Relaxed surfaces of Ga3TeY15S11 (P1)

Miller indices refer to the conventional cell with roughly a = 6.9 Å, b = 10.6 Å, c = 10.6 Å, alpha = 73.4°, beta = 109.1°, gamma = 109.1°. A slab's termination, or an adsorbate's site, needn't be the most stable one. Unless it was free, the lattice is the bulk crystal's, which may come from another functional.

A (-231) slab with N added as an adsorbate (9 Ga, 1 N, 33 S, 3 Te and 45 Y atoms), relaxed in RPBE with the first 59 atoms held:
91
Lattice="14.5765 0 0 3.3275 16.7854 0 0 0 21.3545" pbc="T T F"
Te 11.19 12.312 6.042
Ga 14.55 14.571 6.331
S 3.352 2.237 6.434
Ga 12.328 3.362 6.386
S 6.685 4.481 6.354
S 4.464 7.842 6.415
Ga 13.443 8.933 6.405
S 7.762 10.069 6.413
S 8.871 15.708 6.416
S 0.072 -0.001 6.54
S 8.942 1.174 6.497
S 1.169 5.578 6.527
S 10.034 6.682 6.482
S 5.544 13.44 6.453
Y 3.907 5.036 6.558
Y 7.278 7.27 6.624
S 2.331 11.171 6.553
Y 11.791 0.574 6.694
Y 6.173 1.685 6.671
Y 12.881 6.146 6.701
Y 1.68 8.381 6.727
Y 14.149 11.72 6.693
Y 8.272 12.897 6.662
Y 2.786 14.005 6.712
Y 0.563 2.797 6.772
Y 9.494 3.923 6.76
Y 10.558 9.38 6.761
Y 5.047 10.618 6.78
Y 11.718 15.271 6.752
Y 6.14 16.243 6.771
Ga 7.268 7.283 9.346
Y 14.543 14.56 9.264
S 11.766 0.575 9.434
Y 8.974 1.121 9.423
Ga 6.171 1.667 9.413
Y 3.338 2.071 9.417
Y 12.327 3.36 9.411
S 9.588 3.904 9.428
Y 6.869 4.445 9.403
Te 3.898 5.04 9.418
Y 15.52 5.638 9.417
S 12.812 6.174 9.442
Y 10.067 6.718 9.408
Y 4.498 8.003 9.403
S 16.239 8.403 9.389
Y 13.427 8.957 9.401
S 10.654 9.506 9.42
Y 7.841 10.079 9.423
S 5.019 10.693 9.404
Y 2.228 11.196 9.422
S 13.992 11.747 9.435
Ga 8.381 12.875 9.418
Y 5.576 13.433 9.411
S 2.788 13.981 9.375
S 11.761 15.111 9.418
Y 8.934 15.662 9.405
S 6.1 16.176 9.389
Y 3.324 16.773 9.378
S 0.558 2.793 9.458
Y 11.176 12.312 9.392
N 15.03 6.578 11.448
Y 9.535 3.922 12.047
Y 10.537 9.546 12.035
Y 11.59 15.146 12.038
Y 11.796 0.694 12.092
Y 6.175 1.653 12.149
Y 13.044 6.153 12.143
Y 7.293 7.275 12.102
Y 1.751 8.225 12.125
Y 5.092 10.611 12.055
Y 13.976 11.593 12.114
Y 8.377 12.867 12.149
Y 2.924 13.905 12.119
Y 6.187 16.19 12.052
Y 0.607 2.67 12.181
S 8.972 1.154 12.349
S 12.292 3.402 12.267
Y 4.099 4.952 12.34
S 10.1 6.715 12.333
S 4.563 7.804 12.328
S 11.156 12.301 12.303
S 5.652 13.398 12.33
S 3.432 2.176 12.362
S 6.825 4.465 12.43
S 13.208 9.001 12.352
S 7.854 10.058 12.439
Ga 2.247 11.122 12.404
S 8.938 15.65 12.432
Ga 3.342 16.73 12.396
Te 14.501 14.545 12.694
Ga 1.28 5.373 12.876

A (11-3) slab (9 Ga, 33 S, 3 Te and 45 Y atoms), relaxed in RPBE with the first 30 atoms held:
90
Lattice="14.6047 0 0 3.3571 16.7796 0 0 0 21.3445" pbc="T T F"
Y 13.469 8.954 10.51
S 8.385 12.87 10.609
S 11.829 0.542 10.697
S 6.153 1.674 10.683
Y 3.329 2.067 10.692
S 15.155 2.791 10.704
Y 12.384 3.331 10.68
Ga 9.61 3.905 10.675
Y 6.883 4.452 10.676
Te 3.921 5.031 10.664
Y 15.547 5.623 10.677
S 12.867 6.152 10.685
Y 10.095 6.718 10.693
S 7.276 7.283 10.672
Y 4.529 7.992 10.676
S 16.277 8.393 10.7
Ga 10.659 9.509 10.679
Y 7.856 10.064 10.68
S 5.065 10.679 10.664
Y 16.831 11.186 10.686
S 14.056 11.745 10.677
Y 11.229 12.293 10.68
Y 5.607 13.422 10.678
S 17.385 13.98 10.748
Y 14.583 14.546 10.689
Ga 11.78 15.086 10.691
Y 8.985 15.656 10.671
S 6.176 16.155 10.659
Y 3.36 16.774 10.67
Y 8.994 1.11 10.835
Te 8.935 1.125 6.969
Ga 15.706 5.598 7.634
S 6.724 4.506 7.743
S 10.065 6.749 7.659
S 13.436 8.956 7.703
S 7.856 10.072 7.713
Ga 2.239 11.187 7.67
S 11.188 12.286 7.658
S 8.955 15.632 7.748
Ga 3.375 16.767 7.655
S 3.406 2.202 7.801
S 12.342 3.376 7.796
Y 3.927 5.049 7.764
S 4.571 7.846 7.793
S 5.684 13.399 7.818
S 14.578 14.521 7.808
Y 9.596 4.022 7.918
Y 10.668 9.508 7.931
Y 11.79 14.981 7.932
Y 11.837 0.545 8.024
Y 6.082 1.682 8.044
Y 15.149 2.795 7.968
Y 12.867 6.163 8.017
Y 7.307 7.291 8.049
Y 1.68 8.395 7.953
Y 5.061 10.637 7.994
Y 14.013 11.748 8.019
Y 8.421 12.849 8.01
Y 2.799 13.976 8
Y 6.182 16.19 7.989
Y 11.789 0.555 13.323
Y 6.207 1.658 13.345
Y 12.839 6.012 13.324
Y 7.343 7.249 13.331
Y 14.023 11.888 13.313
Y 8.444 12.874 13.283
Y 15.151 2.775 13.371
Y 9.523 3.913 13.424
Y 1.759 8.377 13.373
Y 10.511 9.543 13.427
Y 5.042 10.637 13.404
Y 17.397 13.995 13.392
Y 11.743 15.103 13.428
Y 6.17 16.205 13.406
S 14.528 0.008 13.541
S 15.623 5.58 13.53
S 16.765 11.228 13.521
S 12.349 3.306 13.639
S 6.782 4.454 13.605
Y 3.94 5.024 13.616
S 7.838 10.079 13.579
S 14.595 14.575 13.641
S 9 15.651 13.577
S 9.019 1.103 13.735
Ga 3.371 2.22 13.736
S 10.102 6.683 13.672
Ga 4.529 7.827 13.735
S 11.226 12.328 13.657
Ga 5.613 13.423 13.702
Te 13.451 8.95 14.187

A (11-3) slab (9 Ga, 33 S, 3 Te and 45 Y atoms), relaxed in RPBE with the first 59 atoms held:
90
Lattice="14.6047 0 0 3.3571 16.7796 0 0 0 21.3445" pbc="T T F"
Te 13.451 8.95 5.908
S 9.019 1.103 6.359
Ga 3.371 2.22 6.358
S 10.102 6.683 6.422
Ga 4.529 7.827 6.359
S 11.226 12.328 6.437
Ga 5.613 13.423 6.393
S 12.349 3.306 6.456
S 6.782 4.454 6.49
Y 3.94 5.024 6.478
S 7.838 10.079 6.516
S 14.595 14.575 6.453
S 9 15.651 6.518
S 14.528 0.008 6.554
S 15.623 5.58 6.564
S 16.765 11.228 6.574
Y 6.207 1.658 6.749
Y 15.151 2.775 6.724
Y 9.523 3.913 6.671
Y 1.759 8.377 6.722
Y 10.511 9.543 6.668
Y 5.042 10.637 6.691
Y 17.397 13.995 6.702
Y 11.743 15.103 6.666
Y 6.17 16.205 6.689
Y 11.789 0.555 6.771
Y 12.839 6.012 6.771
Y 7.343 7.249 6.763
Y 14.023 11.888 6.782
Y 8.444 12.874 6.812
Y 8.994 1.11 9.26
S 17.385 13.98 9.347
S 11.829 0.542 9.397
S 6.153 1.674 9.412
Y 3.329 2.067 9.402
S 15.155 2.791 9.391
Y 12.384 3.331 9.415
Ga 9.61 3.905 9.42
Y 6.883 4.452 9.418
Te 3.921 5.031 9.43
Y 15.547 5.623 9.418
S 12.867 6.152 9.41
Y 10.095 6.718 9.402
S 7.276 7.283 9.423
Y 4.529 7.992 9.418
S 16.277 8.393 9.394
Ga 10.659 9.509 9.415
Y 7.856 10.064 9.414
S 5.065 10.679 9.43
Y 16.831 11.186 9.408
S 14.056 11.745 9.417
Y 11.229 12.293 9.415
Y 5.607 13.422 9.416
Y 14.583 14.546 9.406
Ga 11.78 15.086 9.404
Y 8.985 15.656 9.424
S 6.176 16.155 9.436
Y 3.36 16.774 9.424
S 8.385 12.87 9.485
Y 13.454 8.956 9.396
Y 7.31 7.292 12.045
Y 11.838 0.545 12.069
Y 6.084 1.682 12.051
Y 15.15 2.795 12.126
Y 12.871 6.171 12.066
Y 16.267 8.398 12.128
Y 5.061 10.635 12.101
Y 14.013 11.737 12.065
Y 8.422 12.847 12.084
Y 2.8 13.976 12.095
Y 6.182 16.189 12.105
Y 9.599 4.023 12.176
Y 10.682 9.505 12.153
Y 11.792 14.979 12.163
S 3.408 2.202 12.293
S 12.344 3.378 12.297
Y 3.926 5.052 12.331
S 4.573 7.846 12.3
S 13.44 8.955 12.292
S 5.685 13.398 12.277
S 14.579 14.517 12.286
S 8.957 15.631 12.346
S 6.726 4.507 12.351
S 10.072 6.752 12.432
S 7.86 10.071 12.379
Ga 2.238 11.185 12.423
S 11.193 12.28 12.432
Ga 3.375 16.766 12.439
Ga 15.705 5.6 12.457
Te 8.936 1.125 13.124

A (11-3) slab with N added as an adsorbate (9 Ga, 1 N, 33 S, 3 Te and 45 Y atoms), relaxed in RPBE with the first 59 atoms held:
91
Lattice="14.6047 0 0 3.3571 16.7796 0 0 0 21.3445" pbc="T T F"
Te 8.935 1.125 5.719
Ga 15.706 5.598 6.384
S 10.065 6.749 6.409
Ga 2.239 11.187 6.42
S 11.188 12.286 6.408
Ga 3.375 16.767 6.405
S 12.342 3.376 6.546
S 6.724 4.506 6.493
Y 3.927 5.049 6.514
S 4.571 7.846 6.543
S 13.436 8.956 6.453
S 7.856 10.072 6.463
S 8.955 15.632 6.498
S 3.406 2.202 6.551
S 5.684 13.399 6.568
S 14.578 14.521 6.558
Y 15.149 2.795 6.718
Y 9.596 4.022 6.668
Y 1.68 8.395 6.703
Y 10.668 9.508 6.681
Y 5.061 10.637 6.744
Y 11.79 14.981 6.682
Y 6.182 16.19 6.739
Y 11.837 0.545 6.774
Y 6.082 1.682 6.794
Y 12.867 6.163 6.767
Y 7.307 7.291 6.799
Y 14.013 11.748 6.769
Y 8.421 12.849 6.76
Y 2.799 13.976 6.75
Y 13.469 8.954 9.26
S 11.829 0.542 9.447
S 6.153 1.674 9.433
Y 3.329 2.067 9.442
Y 12.384 3.331 9.43
Ga 9.61 3.905 9.425
Y 6.883 4.452 9.426
Te 3.921 5.031 9.414
Y 15.547 5.623 9.427
S 12.867 6.152 9.435
Y 10.095 6.718 9.443
S 7.276 7.283 9.422
Y 4.529 7.992 9.426
Ga 10.659 9.509 9.429
Y 7.856 10.064 9.43
S 5.065 10.679 9.414
Y 16.831 11.186 9.436
S 14.056 11.745 9.427
Y 11.229 12.293 9.43
S 8.385 12.87 9.359
Y 5.607 13.422 9.428
Y 14.583 14.546 9.439
Ga 11.78 15.086 9.441
Y 8.985 15.656 9.421
S 6.176 16.155 9.409
Y 3.36 16.774 9.42
S 15.155 2.791 9.454
S 16.277 8.393 9.45
S 17.385 13.98 9.498
Y 8.998 1.108 9.44
Y 8.463 12.889 12.03
Y 11.771 0.533 12.065
Y 6.215 1.666 12.09
Y 15.146 2.73 12.117
Y 12.773 5.98 12.066
Y 7.467 7.286 12.066
Y 5.065 10.748 12.135
Y 14.038 11.888 12.063
Y 17.401 13.997 12.14
Y 9.513 3.886 12.169
S 15.438 5.477 12.175
Y 10.543 9.567 12.171
Y 11.753 15.111 12.17
Y 6.183 16.246 12.16
S 6.811 4.465 12.345
Y 1.89 8.238 12.307
S 7.869 10.115 12.313
S 16.78 11.234 12.285
S 9.012 15.669 12.323
S 17.877 16.77 12.298
S 9.018 1.097 12.421
S 12.324 3.269 12.378
S 10.12 6.668 12.45
S 11.241 12.329 12.408
S 14.595 14.573 12.387
Ga 3.372 2.247 12.484
Y 3.97 5.158 12.498
Ga 5.637 13.479 12.452
Ga 4.794 7.937 12.698
Te 13.49 8.925 12.839
N 3.246 7.015 13.377

A (122) slab with N added as an adsorbate (9 Ga, 1 N, 33 S, 3 Te and 45 Y atoms), relaxed in RPBE with the first 59 atoms held:
91
Lattice="12.7915 0 0 -6.3743 19.2094 0 0 0 21.3448" pbc="T T F"
Te 10.221 1.29 5.993
Ga 6.385 -0.001 6.411
Ga 0.042 6.461 6.358
Ga 6.402 12.816 6.417
S -2.531 14.103 6.417
S 1.326 2.571 6.522
S 5.075 3.895 6.475
S 8.927 5.158 6.498
Y -2.532 7.715 6.504
S 3.852 7.726 6.498
S 7.673 8.977 6.471
S -1.278 10.282 6.469
S 2.555 11.543 6.49
S 1.297 15.331 6.492
S 5.14 16.63 6.528
S -3.8 17.909 6.488
Y 3.839 1.294 6.708
Y 7.54 2.646 6.741
Y -1.219 3.951 6.73
Y 2.576 5.146 6.74
Y 6.386 6.446 6.69
Y 1.317 9.013 6.746
Y 5.097 10.273 6.744
Y 8.955 11.542 6.734
Y 0.023 12.815 6.678
Y 7.687 15.37 6.739
Y -1.264 16.641 6.735
Y 2.533 17.794 6.747
Y -6.261 19.151 6.688
Y 3.847 14.091 6.793
Y -2.549 14.113 9.252
Ga 0.002 0.01 9.434
Y 6.395 0 9.415
S 3.821 1.311 9.364
S 7.653 2.534 9.428
Y 1.277 2.564 9.417
S 11.501 3.836 9.427
Y 5.114 3.859 9.422
Y 8.869 4.98 9.423
S 2.609 5.094 9.424
Y 0.142 6.358 9.426
Ga 6.392 6.414 9.419
Y 3.837 7.701 9.42
Te 10.217 7.701 9.423
S 1.313 9.006 9.428
Y 7.522 9.052 9.415
S 5.043 10.266 9.419
Y -1.213 10.395 9.412
S -3.817 11.527 9.416
Y 2.557 11.549 9.423
Y 6.405 12.828 9.429
Ga 0.031 12.883 9.416
S -5.099 15.405 9.415
Y 1.304 15.413 9.438
S -1.286 16.648 9.411
Y 5.124 16.678 9.421
Y -3.825 17.932 9.421
S 2.588 17.927 9.425
S 3.837 14.133 9.48
Y 10.238 1.29 9.407
Y 3.827 1.284 12.056
Y 7.649 2.527 12.105
Y 2.707 5.09 12.082
Y 6.357 6.395 12.139
Y 1.392 9.067 12.089
Y 5.13 10.254 12.098
Y 8.919 11.38 12.098
Y 3.857 14.128 12.137
Y 7.558 15.473 12.093
Y -1.244 16.734 12.096
Y 2.567 17.963 12.095
Y -0.003 0.059 12.153
S 8.746 5.034 12.212
Y 0.135 12.776 12.165
S 10.251 1.344 12.314
S 1.318 2.577 12.334
S 5.131 3.817 12.35
Y -1.255 4.015 12.284
S 3.876 7.717 12.326
S -1.231 10.245 12.331
S 1.337 15.4 12.325
S -3.852 17.971 12.321
Ga 6.385 0.018 12.448
S 7.667 8.907 12.371
S 2.609 11.565 12.372
Ga 6.406 12.818 12.422
S 5.091 16.73 12.364
Y -2.421 7.522 12.495
Ga 0.308 6.489 12.685
Te -2.573 14.086 12.867
N -1.405 5.869 13.353

A (122) slab with N added as an adsorbate (9 Ga, 1 N, 33 S, 3 Te and 45 Y atoms), relaxed in RPBE with the first 59 atoms held:
91
Lattice="12.7915 0 0 -6.3743 19.2094 0 0 0 21.3448" pbc="T T F"
Te -2.563 14.095 5.989
Ga 6.399 0.058 6.406
S 10.25 1.315 6.422
Ga 0.038 6.394 6.359
Ga 6.395 12.809 6.424
S 1.296 2.567 6.506
S 5.111 3.859 6.497
S 8.942 5.116 6.474
Y -2.512 7.665 6.502
S 3.858 7.694 6.498
S 7.668 8.916 6.464
S -1.256 10.235 6.511
S 2.586 11.511 6.483
S 1.336 15.388 6.511
S 5.089 16.702 6.477
S -3.841 17.971 6.521
Y 0.011 0.037 6.681
Y 7.678 2.597 6.736
Y -1.271 3.849 6.731
Y 2.593 5.113 6.74
Y 6.383 6.392 6.694
Y 1.316 8.956 6.736
Y 5.107 10.244 6.747
Y 8.905 11.397 6.746
Y 0.135 12.769 6.682
Y 3.849 14.113 6.711
Y -1.225 16.757 6.745
Y 2.568 17.951 6.738
Y 3.829 1.305 6.792
Y 7.559 15.463 6.752
Y 10.236 1.286 9.252
Ga 0.002 0.01 9.411
Y 6.395 0 9.43
S 7.653 2.534 9.417
Y 1.277 2.564 9.428
S 11.501 3.836 9.418
Y 5.114 3.859 9.423
Y 8.869 4.98 9.421
S 2.609 5.094 9.421
Y 0.142 6.358 9.419
Ga 6.392 6.414 9.426
Y 3.837 7.701 9.425
Te 10.217 7.701 9.422
S 1.313 9.006 9.417
Y 7.522 9.052 9.43
S 5.043 10.266 9.426
Y -1.213 10.395 9.432
S -3.817 11.527 9.429
Y 2.557 11.549 9.422
Y 6.405 12.828 9.416
Ga 0.031 12.883 9.429
S 3.837 14.133 9.365
S -5.099 15.405 9.43
Y 1.304 15.413 9.407
S -1.286 16.648 9.434
Y 5.124 16.678 9.423
Y -3.825 17.932 9.423
S 2.588 17.927 9.419
S 3.821 1.311 9.481
Y -2.563 14.101 9.405
N 7.67 0.431 11.496
Y 3.709 1.351 12.134
Y -1.267 3.91 12.138
Y 2.567 5.147 12.105
Y 1.301 8.994 12.098
Y 5.09 10.268 12.103
Y 8.938 11.523 12.098
Y 3.839 14.095 12.051
Y 7.667 15.359 12.092
Y -1.346 16.513 12.097
Y 7.574 2.459 12.174
Y 6.384 6.425 12.151
Y 0.005 12.81 12.153
Y 2.45 17.962 12.162
Y -6.324 19.152 12.18
S 1.274 2.596 12.316
S 5.064 3.869 12.338
S 8.916 5.141 12.325
Y -2.538 7.707 12.338
S 3.848 7.716 12.344
S -2.565 14.052 12.336
S 1.279 15.339 12.315
S 5.111 16.633 12.301
S 7.663 8.96 12.372
S -1.288 10.277 12.372
S 2.541 11.536 12.352
Ga 6.387 12.811 12.436
S -3.852 17.897 12.352
Ga 0.024 6.434 12.483
Ga -0.261 19.105 12.664
Te 10.345 1.322 13.444

A (122) slab (9 Ga, 33 S, 3 Te and 45 Y atoms), relaxed in RPBE with the first 59 atoms held:
90
Lattice="12.7915 0 0 -6.3743 19.2094 0 0 0 21.3448" pbc="T T F"
Te -2.563 14.095 5.989
Ga 6.399 0.058 6.406
S 10.25 1.315 6.422
Ga 0.038 6.394 6.359
Ga 6.395 12.809 6.424
S 1.296 2.567 6.506
S 5.111 3.859 6.497
S 8.942 5.116 6.474
Y -2.512 7.665 6.502
S 3.858 7.694 6.498
S 7.668 8.916 6.464
S -1.256 10.235 6.511
S 2.586 11.511 6.483
S 1.336 15.388 6.511
S 5.089 16.702 6.477
S -3.841 17.971 6.521
Y 0.011 0.037 6.681
Y 7.678 2.597 6.736
Y -1.271 3.849 6.731
Y 2.593 5.113 6.74
Y 6.383 6.392 6.694
Y 1.316 8.956 6.736
Y 5.107 10.244 6.747
Y 8.905 11.397 6.746
Y 0.135 12.769 6.682
Y 3.849 14.113 6.711
Y -1.225 16.757 6.745
Y 2.568 17.951 6.738
Y 3.829 1.305 6.792
Y 7.559 15.463 6.752
Y 10.236 1.286 9.252
Ga 0.002 0.01 9.411
Y 6.395 0 9.43
S 7.653 2.534 9.417
Y 1.277 2.564 9.428
S 11.501 3.836 9.418
Y 5.114 3.859 9.423
Y 8.869 4.98 9.421
S 2.609 5.094 9.421
Y 0.142 6.358 9.419
Ga 6.392 6.414 9.426
Y 3.837 7.701 9.425
Te 10.217 7.701 9.422
S 1.313 9.006 9.417
Y 7.522 9.052 9.43
S 5.043 10.266 9.426
Y -1.213 10.395 9.432
S -3.817 11.527 9.429
Y 2.557 11.549 9.422
Y 6.405 12.828 9.416
Ga 0.031 12.883 9.429
S 3.837 14.133 9.365
S -5.099 15.405 9.43
Y 1.304 15.413 9.407
S -1.286 16.648 9.434
Y 5.124 16.678 9.423
Y -3.825 17.932 9.423
S 2.588 17.927 9.419
S 3.821 1.311 9.481
Y -2.552 14.108 9.407
Y 3.838 1.297 12.135
Y 7.536 2.64 12.104
Y -1.225 3.947 12.117
Y 2.57 5.142 12.104
Y 1.309 9.009 12.099
Y 5.095 10.273 12.102
Y 8.954 11.549 12.099
Y 3.846 14.09 12.052
Y 7.692 15.363 12.096
Y -1.268 16.637 12.099
Y 2.528 17.793 12.098
Y 6.38 6.445 12.153
Y 0.006 12.82 12.156
Y -6.268 19.149 12.156
S 1.322 2.568 12.323
S 8.921 5.158 12.35
Y -2.539 7.718 12.34
S 3.846 7.728 12.347
S -2.537 14.107 12.331
S 1.291 15.327 12.344
S 5.136 16.628 12.316
S 5.071 3.895 12.373
S 7.666 8.979 12.376
S -1.283 10.291 12.378
S 2.548 11.542 12.353
Ga 6.401 12.816 12.435
S -3.803 17.903 12.351
Ga 0.007 19.204 12.438
Ga 0.036 6.46 12.485
Te 10.216 1.288 12.882
